Relaxed structures: P42/mmc PtS(101) on Fm-3m Cs2TeBr6(100)

5 cells of PtS(101) on 2 of Cs2TeBr6(100), with [1-1-1] along [011]; the film is strained by −1.1% and −2.3% in the plane and +2.2% along its normal. The learned potential PET-MAD placed the film on the substrate, for up to three pairs of terminations. DFT then relaxed up to 6 Å on each side of the interface, with the rest of the substrate held and the rest of the film rigid, and the same atoms of each slab alone.

The interface (48 Br, 16 Cs, 80 Pt, 80 S and 8 Te atoms), relaxed in r2SCAN+rVV10:
232
Lattice="7.692 0 0 0 15.3839 0 0 0 60.48" pbc="T T F"
Br 3.846 3.849 6.883
Br 3.846 11.54 6.883
Cs 3.845 0.002 7.322
Cs 3.845 7.694 7.322
Te 3.851 3.845 9.631
Te 3.851 11.537 9.631
Br 1.931 1.927 9.693
Br 5.764 1.921 9.687
Br 1.935 5.765 9.695
Br 5.768 5.764 9.686
Br 1.931 9.618 9.693
Br 5.764 9.613 9.687
Br 1.935 13.457 9.695
Br 5.768 13.456 9.686
Br 3.856 3.845 12.337
Br 3.856 11.537 12.337
Cs 0.009 3.841 12.389
Br 0 7.69 12.424
Cs 3.852 7.689 12.439
Cs 0.009 11.534 12.389
Br 0 15.382 12.424
Cs 3.852 15.381 12.439
Te 0 0 15.141
Br 1.92 1.92 15.141
Br 5.772 1.92 15.141
Br 1.92 5.772 15.141
Br 5.772 5.772 15.141
Te 0 7.692 15.141
Br 1.92 9.612 15.141
Br 5.772 9.612 15.141
Br 1.92 13.464 15.141
Br 5.772 13.464 15.141
Br 0 0 17.856
Cs 3.846 0 17.861
Cs 0 3.846 17.861
Br 3.846 3.846 17.866
Br 0 7.692 17.856
Cs 3.846 7.692 17.861
Cs 0 11.538 17.861
Br 3.846 11.538 17.866
Br 1.926 1.926 20.58
Br 5.766 1.926 20.58
Te 3.846 3.846 20.58
Br 1.926 5.766 20.58
Br 5.766 5.766 20.58
Br 1.926 9.618 20.58
Br 5.766 9.618 20.58
Te 3.846 11.538 20.58
Br 1.926 13.458 20.58
Br 5.766 13.458 20.58
Cs 7.686 3.806 23.248
Cs 3.86 7.705 23.239
Br 3.82 3.849 23.277
Br 3.861 11.547 23.296
Cs 0.044 11.587 23.342
Cs 3.845 15.345 23.326
Br 0.034 7.726 23.365
Br 0.085 15.328 23.427
Br 5.716 1.879 25.702
Br 5.653 5.947 25.83
Br 1.822 5.667 25.909
Br 2.1 9.433 25.919
Te 0.049 7.667 26.001
Br 5.92 9.676 26
Br 1.822 2.006 26.058
Br 5.869 13.447 26.064
Br 2.015 13.667 26.133
Te 7.674 0.064 26.168
Cs 7.086 3.91 28.225
Cs 0.437 11.383 28.302
Br 0.152 7.511 29.08
Br 4.783 1.108 29.172
S 0.378 1.437 30.371
S 1.962 4.596 30.409
S 3.483 7.607 30.372
S 6.561 13.787 30.395
S 4.968 10.739 30.463
Pt 6.034 2.116 31.207
Pt 3.907 5.496 31.234
Pt 0.184 5.779 31.233
Pt 1.504 8.403 31.2
Pt 4.742 14.918 31.215
Pt 3.123 11.668 31.295
Pt 0.795 14.741 31.26
Pt 2.183 2.506 31.404
Pt 5.283 8.641 31.387
Pt 6.863 11.706 31.39
S 2.713 0.359 32.033
S 4.222 3.346 32.027
S 5.812 6.512 32.028
S 7.3 9.53 32.044
S 1.165 12.635 32.051
S 6.673 2.205 33.385
S 0.509 5.248 33.404
S 2.061 8.349 33.394
S 5.098 14.455 33.405
S 3.576 11.408 33.473
Pt 7.034 0.071 34.218
Pt 0.935 3.124 34.163
Pt 2.444 6.215 34.206
Pt 4.008 9.276 34.18
Pt 5.529 12.349 34.207
Pt 3.192 0.038 34.264
Pt 4.767 3.16 34.259
Pt 6.288 6.193 34.261
Pt 0.15 9.286 34.264
Pt 1.673 12.385 34.282
S 1.272 1.023 35.079
S 2.829 4.103 35.077
S 4.365 7.168 35.076
S 5.914 10.238 35.085
S 7.429 13.346 35.086
S 5.207 2.9 36.528
S 6.745 5.976 36.528
S 0.591 9.053 36.528
S 2.13 12.13 36.528
S 3.668 15.207 36.528
Pt 5.588 0.783 37.35
Pt 7.127 3.86 37.35
Pt 0.973 6.937 37.35
Pt 2.512 10.014 37.35
Pt 4.05 13.091 37.35
Pt 1.743 0.789 37.351
Pt 3.282 3.866 37.351
Pt 4.82 6.942 37.351
Pt 6.358 10.019 37.351
Pt 0.205 13.096 37.351
S 7.507 1.749 38.173
S 1.353 4.826 38.173
S 2.892 7.903 38.173
S 4.43 10.979 38.173
S 5.969 14.056 38.173
S 2.167 0.573 39.618
S 3.706 3.65 39.618
S 5.244 6.727 39.618
S 6.783 9.804 39.618
S 0.629 12.88 39.618
Pt 0.242 1.539 40.44
Pt 4.088 1.534 40.439
Pt 1.781 4.616 40.44
Pt 5.626 4.611 40.439
Pt 3.319 7.693 40.44
Pt 7.165 7.688 40.439
Pt 1.011 10.764 40.439
Pt 4.858 10.77 40.44
Pt 2.549 13.841 40.439
Pt 6.396 13.846 40.44
S 6.006 2.499 41.263
S 7.545 5.576 41.263
S 1.391 8.653 41.263
S 2.929 11.73 41.263
S 4.468 14.807 41.263
S 0.667 1.324 42.707
S 2.205 4.4 42.707
S 3.743 7.477 42.707
S 5.282 10.554 42.707
S 6.82 13.631 42.707
Pt 2.587 2.284 43.529
Pt 6.434 2.29 43.53
Pt 0.28 5.367 43.53
Pt 4.125 5.361 43.529
Pt 1.819 8.443 43.53
Pt 5.664 8.438 43.529
Pt 3.357 11.52 43.53
Pt 7.202 11.515 43.529
Pt 1.049 14.591 43.529
Pt 4.895 14.597 43.53
S 2.967 0.173 44.352
S 4.505 3.25 44.352
S 6.044 6.327 44.352
S 7.582 9.403 44.352
S 1.429 12.48 44.352
S 6.858 2.074 45.797
S 0.704 5.151 45.797
S 2.243 8.228 45.797
S 3.781 11.304 45.797
S 5.319 14.381 45.797
Pt 1.086 3.035 46.618
Pt 4.933 3.04 46.619
Pt 2.625 6.111 46.618
Pt 6.471 6.117 46.619
Pt 0.318 9.194 46.619
Pt 4.163 9.188 46.618
Pt 1.856 12.27 46.619
Pt 5.701 12.265 46.618
Pt 3.395 15.347 46.619
Pt 7.24 15.342 46.618
S 1.466 0.923 47.442
S 3.005 4 47.442
S 4.543 7.077 47.442
S 6.082 10.154 47.442
S 7.62 13.231 47.442
S 5.4 2.814 48.872
S 6.938 5.891 48.872
S 0.784 8.968 48.872
S 2.323 12.045 48.872
S 3.861 15.121 48.872
Pt 1.945 0.698 49.693
Pt 5.777 0.701 49.715
Pt 3.483 3.775 49.693
Pt 7.316 3.778 49.715
Pt 1.162 6.855 49.715
Pt 5.022 6.852 49.693
Pt 2.7 9.932 49.715
Pt 6.56 9.929 49.693
Pt 0.407 13.005 49.693
Pt 4.239 13.008 49.715
S 0.021 1.657 50.5
S 1.56 4.734 50.5
S 3.098 7.811 50.5
S 4.637 10.888 50.5
S 6.175 13.964 50.5
S 2.434 0.468 51.953
S 3.973 3.544 51.953
S 5.511 6.621 51.953
S 7.049 9.698 51.953
S 0.896 12.775 51.953
Pt 4.394 1.41 52.711
Pt 0.464 1.451 52.694
Pt 2.002 4.528 52.694
Pt 5.933 4.486 52.711
Pt 3.541 7.605 52.694
Pt 7.471 7.563 52.711
Pt 1.318 10.64 52.711
Pt 5.079 10.682 52.694
Pt 2.856 13.717 52.711
Pt 6.618 13.758 52.694
S 6.301 2.38 53.583
S 0.147 5.456 53.583
S 1.685 8.533 53.583
S 3.224 11.61 53.583
S 4.762 14.687 53.583

The strained slab of P42/mmc PtS(101) alone (80 Pt and 80 S atoms), relaxed in r2SCAN+rVV10:
160
Lattice="7.692 0 0 0 15.3839 0 0 0 38.4" pbc="T T F"
S 0.413 1.477 7.634
S 1.955 4.56 7.632
S 3.491 7.628 7.629
S 5.034 10.711 7.629
S 6.57 13.787 7.627
Pt 6.249 2.379 8.496
Pt 2.312 2.455 8.518
Pt 0.118 5.5 8.492
Pt 3.859 5.528 8.514
Pt 1.64 8.547 8.489
Pt 5.389 8.607 8.513
Pt 3.185 11.631 8.492
Pt 6.934 11.683 8.514
Pt 4.725 14.713 8.491
Pt 0.779 14.757 8.513
S 2.75 0.315 9.232
S 4.287 3.387 9.232
S 5.829 6.468 9.232
S 7.361 9.539 9.233
S 1.213 12.619 9.234
S 6.692 2.175 10.665
S 0.539 5.255 10.662
S 2.077 8.336 10.661
S 3.615 11.408 10.664
S 5.151 14.482 10.663
Pt 7.103 0.044 11.411
Pt 0.953 3.125 11.408
Pt 2.489 6.206 11.41
Pt 4.031 9.277 11.407
Pt 5.568 12.354 11.409
Pt 3.242 0.053 11.481
Pt 4.784 3.138 11.48
Pt 6.319 6.207 11.48
Pt 0.168 9.29 11.481
Pt 1.707 12.364 11.481
S 1.319 1.016 12.294
S 2.86 4.097 12.295
S 4.399 7.172 12.297
S 5.936 10.248 12.296
S 7.475 13.322 12.297
S 5.234 2.899 13.745
S 6.773 5.976 13.745
S 0.619 9.052 13.745
S 2.158 12.129 13.745
S 3.696 15.206 13.745
Pt 1.771 0.788 14.567
Pt 5.616 0.783 14.566
Pt 3.309 3.865 14.567
Pt 7.155 3.859 14.566
Pt 1.001 6.936 14.566
Pt 4.848 6.942 14.567
Pt 2.539 10.013 14.566
Pt 6.386 10.018 14.567
Pt 0.233 13.095 14.567
Pt 4.078 13.09 14.566
S 7.535 1.748 15.39
S 1.381 4.825 15.39
S 2.92 7.902 15.39
S 4.458 10.979 15.39
S 5.997 14.055 15.39
S 2.195 0.572 16.834
S 3.734 3.649 16.834
S 5.272 6.726 16.834
S 6.811 9.803 16.834
S 0.657 12.88 16.834
Pt 0.27 1.538 17.657
Pt 4.116 1.533 17.655
Pt 1.809 4.615 17.657
Pt 5.654 4.61 17.655
Pt 3.347 7.692 17.657
Pt 7.192 7.687 17.655
Pt 1.039 10.763 17.655
Pt 4.886 10.769 17.657
Pt 2.577 13.84 17.655
Pt 6.424 13.846 17.657
S 6.034 2.498 18.479
S 7.573 5.575 18.479
S 1.419 8.652 18.479
S 2.957 11.729 18.479
S 4.496 14.806 18.479
S 0.695 1.323 19.924
S 2.233 4.399 19.924
S 3.771 7.476 19.924
S 5.31 10.553 19.924
S 6.848 13.63 19.924
Pt 2.615 2.283 20.745
Pt 6.462 2.289 20.746
Pt 0.308 5.366 20.746
Pt 4.153 5.36 20.745
Pt 1.846 8.442 20.746
Pt 5.692 8.437 20.745
Pt 3.385 11.519 20.746
Pt 7.23 11.514 20.745
Pt 1.077 14.591 20.745
Pt 4.923 14.596 20.746
S 2.995 0.172 21.569
S 4.533 3.249 21.569
S 6.072 6.326 21.569
S 7.61 9.402 21.569
S 1.457 12.479 21.569
S 6.886 2.073 23.013
S 0.732 5.15 23.013
S 2.271 8.227 23.013
S 3.809 11.303 23.013
S 5.347 14.38 23.013
Pt 1.114 3.034 23.834
Pt 4.961 3.039 23.835
Pt 2.652 6.111 23.834
Pt 6.499 6.116 23.835
Pt 0.346 9.193 23.835
Pt 4.191 9.187 23.834
Pt 1.884 12.27 23.835
Pt 5.729 12.264 23.834
Pt 3.422 15.346 23.835
Pt 7.268 15.341 23.834
S 1.494 0.922 24.658
S 3.033 3.999 24.658
S 4.571 7.076 24.658
S 6.109 10.153 24.658
S 7.648 13.23 24.658
S 5.428 2.813 26.088
S 6.966 5.89 26.088
S 0.812 8.967 26.088
S 2.351 12.044 26.088
S 3.889 15.12 26.088
Pt 1.973 0.697 26.909
Pt 5.805 0.7 26.931
Pt 3.511 3.774 26.909
Pt 7.343 3.777 26.931
Pt 1.19 6.854 26.931
Pt 5.05 6.851 26.909
Pt 2.728 9.931 26.931
Pt 6.588 9.928 26.909
Pt 0.434 13.005 26.909
Pt 4.267 13.008 26.931
S 0.049 1.656 27.716
S 1.588 4.733 27.716
S 3.126 7.81 27.716
S 4.665 10.887 27.716
S 6.203 13.963 27.716
S 2.462 0.467 29.169
S 4.001 3.543 29.169
S 5.539 6.62 29.169
S 7.077 9.697 29.169
S 0.924 12.774 29.169
Pt 4.422 1.409 29.927
Pt 0.492 1.45 29.91
Pt 2.03 4.527 29.91
Pt 5.961 4.486 29.927
Pt 3.569 7.604 29.91
Pt 7.499 7.562 29.927
Pt 1.345 10.639 29.927
Pt 5.107 10.681 29.91
Pt 2.884 13.716 29.927
Pt 6.646 13.758 29.91
S 6.329 2.379 30.8
S 0.175 5.455 30.8
S 1.713 8.532 30.8
S 3.252 11.609 30.8
S 4.79 14.686 30.8
